Relaxed point defects in Zr2Hf3Si4 (P41212)

Each is one defect in a periodic cell, named by the atoms that it adds and removes. Nearby atoms may have rearranged, and its site needn't be the most stable one. Unless it was free, the lattice is the bulk crystal's, which may come from another functional.

One Hf vacancy (Hf23Si32Zr16), relaxed in r2SCAN:
71
Lattice="7.0726 7.0726 0 -7.0726 7.0726 0 0 0 12.9255" pbc="T T T"
Hf 1.232 8.304 0
Zr -3.549 5.999 0.435
Zr 3.529 5.998 0.429
Si 1.433 3.942 0.81
Si 1.408 10.96 0.808
Si -1.454 8.099 0.942
Si 5.524 8.073 0.989
Hf 0.034 13.165 1.535
Hf -0.005 6.041 1.591
Hf -3.595 9.561 1.588
Hf 3.502 9.59 1.631
Si -2.102 4.577 2.292
Si -2.076 11.626 2.262
Si -4.948 7.444 2.43
Si 2.102 7.433 2.417
Zr -0.004 2.467 2.762
Zr -0.018 9.543 2.788
Hf -4.785 4.793 3.223
Hf 2.306 4.775 3.228
Zr -2.461 7.087 3.681
Zr 4.602 7.077 3.667
Si -0.353 4.954 4.04
Si -0.356 12.059 4.017
Si -4.557 9.165 4.153
Si 2.508 9.163 4.168
Hf -2.498 3.546 4.82
Hf -2.488 10.622 4.812
Hf -6.025 7.082 4.877
Hf 1.042 7.062 4.865
Si -1.025 1.457 5.517
Si -1.023 8.524 5.527
Si 3.188 5.65 5.649
Si -3.89 5.654 5.65
Zr 1.074 3.525 6.01
Zr 1.065 10.61 6.013
Hf -1.237 5.836 6.463
Hf 5.841 5.841 6.463
Zr -3.547 8.146 6.916
Zr 3.537 8.137 6.913
Si -1.419 3.183 7.276
Si -1.423 10.26 7.276
Si -5.616 6.048 7.408
Si 1.451 6.049 7.398
Hf 0.01 1.048 8.048
Hf -3.526 4.575 8.106
Hf 3.549 4.585 8.113
Hf -0.01 8.115 8.06
Si 2.092 2.516 8.772
Si 2.09 9.581 8.758
Si -2.119 6.72 8.886
Si 4.986 6.717 8.909
Zr 0.014 4.612 9.245
Zr 0.005 11.675 9.259
Hf -2.28 2.288 9.703
Hf -2.297 9.379 9.698
Zr 2.47 7.054 10.138
Zr -4.606 7.068 10.163
Si 0.371 2.125 10.496
Si 0.361 9.174 10.508
Si -2.495 4.97 10.633
Si 4.553 4.996 10.664
Hf 2.488 3.477 11.337
Hf -1.032 7.067 11.335
Hf 2.518 10.575 11.294
Hf 6.092 7.107 11.391
Si 1 12.596 11.937
Si 1.026 5.618 11.984
Si -3.131 8.506 12.115
Si 3.887 8.48 12.118
Zr -1.074 3.523 12.49
Zr -1.074 10.602 12.496

One Zr vacancy (Hf24Si32Zr15), relaxed in r2SCAN:
71
Lattice="7.0726 7.0726 0 -7.0726 7.0726 0 0 0 12.9255" pbc="T T T"
Hf 1.23 8.325 0.039
Zr -3.523 6.001 0.428
Zr 3.568 5.993 0.428
Si 1.413 3.891 0.81
Si 1.41 10.968 0.823
Si 5.63 8.103 0.919
Si -1.414 8.157 1.028
Hf -0.001 6.013 1.582
Hf -3.575 9.574 1.618
Hf 3.542 9.558 1.629
Hf -0.001 13.119 1.589
Si -2.1 4.563 2.29
Si -2.1 11.642 2.282
Si -4.949 7.41 2.413
Si 2.16 7.392 2.393
Zr -0.015 2.454 2.794
Hf 2.294 4.768 3.232
Hf 2.281 11.82 3.227
Zr -2.466 7.08 3.715
Zr 4.628 7.091 3.672
Si -0.359 4.952 4.037
Si -0.362 12.014 4.016
Si -4.559 9.147 4.168
Si 2.553 9.123 4.19
Hf -2.494 3.543 4.827
Hf 1.001 7.106 4.83
Hf -2.468 10.584 4.808
Hf -6.032 7.052 4.857
Si -1.002 1.458 5.528
Si -3.893 5.642 5.65
Si 3.182 5.647 5.623
Si -1.087 8.476 5.65
Zr 1.085 3.536 6.02
Zr 1.068 10.585 6.022
Hf -1.235 5.823 6.476
Hf 5.832 5.832 6.451
Zr -3.574 8.131 6.932
Zr 3.54 8.132 6.897
Si -1.417 3.175 7.28
Si -1.427 10.252 7.303
Si -5.627 6.038 7.395
Si 1.452 6.061 7.386
Hf 0.001 1.04 8.056
Hf -3.531 4.571 8.097
Hf 3.544 4.583 8.084
Hf -0.012 8.106 8.099
Si 2.084 2.523 8.768
Si 2.086 9.58 8.754
Si -2.121 6.718 8.9
Si 4.965 6.717 8.87
Zr 0.011 4.616 9.254
Zr 0.012 11.681 9.259
Hf -2.298 2.299 9.693
Hf -2.3 9.374 9.713
Zr -4.617 7.065 10.136
Zr 2.471 7.057 10.115
Si 0.35 2.121 10.508
Si 0.353 9.188 10.532
Si -2.516 4.995 10.639
Si 4.56 4.989 10.627
Hf 2.497 3.524 11.295
Hf 6.037 7.083 11.318
Hf 2.497 10.602 11.287
Hf -1.036 7.082 11.36
Si 1.042 5.631 11.988
Si 1.03 12.696 11.987
Si -3.174 8.484 12.126
Si 3.881 8.491 12.1
Zr -1.072 3.554 12.482
Zr -1.082 10.629 12.496
Hf -5.834 8.309 12.921

One Si vacancy (Hf24Si31Zr16), relaxed in r2SCAN:
71
Lattice="7.0726 7.0726 0 -7.0726 7.0726 0 0 0 12.9255" pbc="T T T"
Hf 1.228 1.237 0.013
Zr -3.527 5.967 0.427
Zr 3.537 6.005 0.439
Si 1.423 3.879 0.829
Si 1.406 10.955 0.824
Si 5.609 8.083 0.939
Si -1.47 8.09 0.957
Hf -0.004 6.029 1.583
Hf 3.515 9.565 1.62
Hf -0.007 13.09 1.598
Hf -3.574 9.53 1.721
Si -2.09 4.538 2.29
Si -2.121 11.63 2.303
Si -4.932 7.386 2.395
Si 2.098 7.437 2.411
Zr -0.049 2.478 2.766
Zr -0.038 9.54 2.812
Hf 2.281 4.827 3.216
Hf 2.291 11.839 3.242
Zr -2.408 7.015 3.632
Zr 4.605 7.092 3.658
Si -0.341 4.948 4.039
Si -0.374 12.054 4.067
Si 2.516 9.164 4.168
Hf -2.495 3.553 4.827
Hf -5.932 7.152 4.839
Hf -2.6 10.554 4.814
Hf 1.03 7.086 4.871
Si -0.972 1.473 5.488
Si -1.067 8.506 5.525
Si -3.854 5.686 5.648
Si 3.176 5.654 5.63
Zr 1.093 3.541 6.031
Zr 1.069 10.603 6.01
Hf 5.839 5.849 6.446
Hf -1.214 5.827 6.471
Zr 3.544 8.155 6.886
Zr -3.511 8.116 7.035
Si -1.406 3.186 7.269
Si -1.425 10.259 7.264
Si -5.616 6.056 7.384
Si 1.461 6.054 7.398
Hf 0.009 1.05 8.046
Hf -3.522 4.581 8.096
Hf 3.546 4.567 8.08
Hf -0.001 8.122 8.056
Si 2.084 2.519 8.791
Si 2.095 9.584 8.752
Si -2.086 6.706 8.905
Si 4.964 6.722 8.865
Zr 0.02 4.606 9.249
Zr 0.01 11.686 9.244
Hf -2.298 2.298 9.686
Hf -2.298 9.372 9.708
Zr 2.467 7.063 10.124
Zr -4.596 7.062 10.156
Si 0.349 2.115 10.519
Si 0.349 9.19 10.509
Si -2.51 4.979 10.632
Si 4.556 4.981 10.625
Hf 2.493 3.53 11.308
Hf -1.047 7.082 11.35
Hf 6.021 7.078 11.322
Hf 2.489 10.601 11.292
Si 1.023 5.625 11.985
Si 1.009 12.687 11.987
Si -3.188 8.501 12.145
Si 3.88 8.489 12.099
Zr -1.081 3.543 12.493
Zr -1.087 10.613 12.496
Hf 1.226 8.312 12.923
